Relaxed surfaces of Cr3HfIn2Ti2Tl4Se16 (P-1)

Miller indices refer to the conventional cell with roughly a = 13.0 Å, b = 7.6 Å, c = 8.9 Å, alpha = 90.1°, beta = 118.9°, gamma = 89.7°. A slab's termination, or an adsorbate's site, needn't be the most stable one. Unless it was free, the lattice is the bulk crystal's, which may come from another functional.

A (001) slab with H added as an adsorbate (6 Cr, 1 H, 2 Hf, 4 In, 32 Se, 4 Ti and 8 Tl atoms, net moment 5.7 μB), relaxed in r2SCAN with the first 30 atoms held:
57
Lattice="7.5881 0 0 -0.0464 12.9421 0 0 0 30.7793" pbc="T T F"
Tl 5.648 3.312 6.633
Tl 1.83 9.715 6.594
Se 3.663 8.625 8.71
Se 1.784 11.848 8.739
Se 3.856 2.244 8.811
Se 7.498 2.288 8.782
Se 0.042 8.697 8.777
Se 5.726 11.935 8.842
Se 5.679 5.295 8.888
Se 1.884 5.387 8.96
Ti 1.836 7.621 10.238
Hf 3.765 10.856 10.241
In 1.881 1.104 10.291
Ti 5.709 1.316 10.261
Cr 3.803 4.332 10.33
Cr 7.56 4.335 10.328
In 5.674 7.538 10.272
Cr -0.012 10.796 10.267
Se 1.887 3.365 11.72
Se 1.834 9.702 11.741
Se 5.735 9.779 11.745
Se 7.443 12.9 11.707
Se 3.922 0.045 11.829
Se 5.692 3.283 11.771
Se 0.086 6.426 11.772
Se 3.675 6.449 11.751
Tl 1.809 1.092 14.049
Tl 5.657 7.473 14.096
Tl 1.887 5.432 14.183
Tl 5.734 11.812 14.231
Se 3.583 12.831 16.538
Se 1.803 3.11 16.621
Se 5.706 3.067 16.569
Se 1.848 9.608 16.624
Se 3.907 6.456 16.69
Se 7.417 6.484 16.668
Se 5.65 9.531 16.679
Se 0.063 12.926 16.661
Ti 5.706 4.989 18.011
In 5.645 11.802 18.029
Hf 3.655 1.961 18.148
Cr 7.575 2.067 18.118
In 1.864 5.39 18.061
Cr 0.02 8.62 18.088
Cr 3.693 8.62 18.087
Ti 1.796 11.576 18.129
Se 5.66 7.515 19.342
Se 1.858 7.609 19.54
Se 1.781 0.961 19.608
Se 5.737 1.029 19.601
Se 3.894 4.24 19.62
Se 7.501 4.183 19.583
Se 0.027 10.648 19.628
Se 3.673 10.691 19.581
H 5.676 7.71 20.805
Tl 5.708 3.119 21.748
Tl 1.897 9.666 21.752

A (001) slab with OH added as an adsorbate (6 Cr, 1 H, 2 Hf, 4 In, 1 O, 32 Se, 4 Ti and 8 Tl atoms, net moment 5.7 μB), relaxed in r2SCAN with the first 30 atoms held:
58
Lattice="7.5881 0 0 -0.0464 12.9421 0 0 0 30.7793" pbc="T T F"
Tl 5.648 3.312 6.633
Tl 1.83 9.715 6.594
Se 3.663 8.625 8.71
Se 1.784 11.848 8.739
Se 3.856 2.244 8.811
Se 7.498 2.288 8.782
Se 0.042 8.697 8.777
Se 5.726 11.935 8.842
Se 5.679 5.295 8.888
Se 1.884 5.387 8.96
Ti 1.836 7.621 10.238
Hf 3.765 10.856 10.241
In 1.881 1.104 10.291
Ti 5.709 1.316 10.261
Cr 3.803 4.332 10.33
Cr 7.56 4.335 10.328
In 5.674 7.538 10.272
Cr -0.012 10.796 10.267
Se 1.887 3.365 11.72
Se 1.834 9.702 11.741
Se 5.735 9.779 11.745
Se 7.443 12.9 11.707
Se 3.922 0.045 11.829
Se 5.692 3.283 11.771
Se 0.086 6.426 11.772
Se 3.675 6.449 11.751
Tl 1.809 1.092 14.049
Tl 5.657 7.473 14.096
Tl 1.887 5.432 14.183
Tl 5.734 11.812 14.231
Se 3.588 12.8 16.55
Se 5.711 3.018 16.583
Se 1.812 3.073 16.638
Se 5.644 9.531 16.639
Se 1.836 9.609 16.578
Se 3.942 6.422 16.701
Se 7.395 6.441 16.671
Se 0.062 12.899 16.673
Ti 5.713 4.921 18.038
In 1.87 5.359 18.039
Cr 0.01 8.597 18.037
Cr 3.687 8.607 18.039
Cr -0.008 2.029 18.134
Ti 1.792 11.543 18.117
In 5.659 11.768 18.063
Hf 3.663 1.91 18.169
Se 5.643 7.522 19.261
Se 1.85 7.58 19.485
Se 1.781 0.915 19.62
Se 5.743 0.997 19.628
Se 3.888 4.207 19.624
Se 7.516 4.152 19.594
Se 0.036 10.577 19.637
Se 3.674 10.642 19.571
O 5.678 7.883 21.069
H 5.92 8.821 21.103
Tl 5.707 3.149 21.77
Tl 1.98 9.474 21.769

A (001) slab (6 Cr, 2 Hf, 4 In, 32 Se, 4 Ti and 8 Tl atoms, net moment 5.7 μB), relaxed in r2SCAN with the first 30 atoms held:
56
Lattice="7.5881 0 0 -0.0464 12.9421 0 0 0 30.7793" pbc="T T F"
Tl 5.648 3.312 6.633
Tl 1.83 9.715 6.594
Se 3.663 8.625 8.71
Se 1.784 11.848 8.739
Se 3.856 2.244 8.811
Se 7.498 2.288 8.782
Se 0.042 8.697 8.777
Se 5.726 11.935 8.842
Se 5.679 5.295 8.888
Se 1.884 5.387 8.96
Ti 1.836 7.621 10.238
Hf 3.765 10.856 10.241
In 1.881 1.104 10.291
Ti 5.709 1.316 10.261
Cr 3.803 4.332 10.33
Cr 7.56 4.335 10.328
In 5.674 7.538 10.272
Cr -0.012 10.796 10.267
Se 1.887 3.365 11.72
Se 1.834 9.702 11.741
Se 5.735 9.779 11.745
Se 7.443 12.9 11.707
Se 3.922 0.045 11.829
Se 5.692 3.283 11.771
Se 0.086 6.426 11.772
Se 3.675 6.449 11.751
Tl 1.809 1.092 14.049
Tl 5.657 7.473 14.096
Tl 1.887 5.432 14.183
Tl 5.734 11.812 14.231
Se 1.808 3.128 16.542
Se 5.709 3.212 16.547
Se 3.87 6.465 16.533
Se 7.452 6.487 16.512
Se 1.85 9.631 16.519
Se 3.625 12.866 16.456
Se 0.1 0.01 16.578
Se 5.657 9.545 16.567
Hf 3.79 2.054 18.041
Cr 7.556 2.113 18.018
In 1.866 5.38 17.999
Cr -0.016 8.577 17.961
Cr 3.74 8.58 17.957
Ti 1.834 11.599 18.031
In 5.663 11.805 17.995
Ti 5.703 5.301 18.058
Se 5.658 7.525 19.334
Se 1.819 0.981 19.441
Se 1.864 7.614 19.398
Se 7.504 4.217 19.505
Se 0.047 10.627 19.508
Se 3.688 10.67 19.478
Se 5.76 1.062 19.55
Se 3.873 4.287 19.572
Tl 5.713 3.205 21.686
Tl 1.898 9.596 21.653
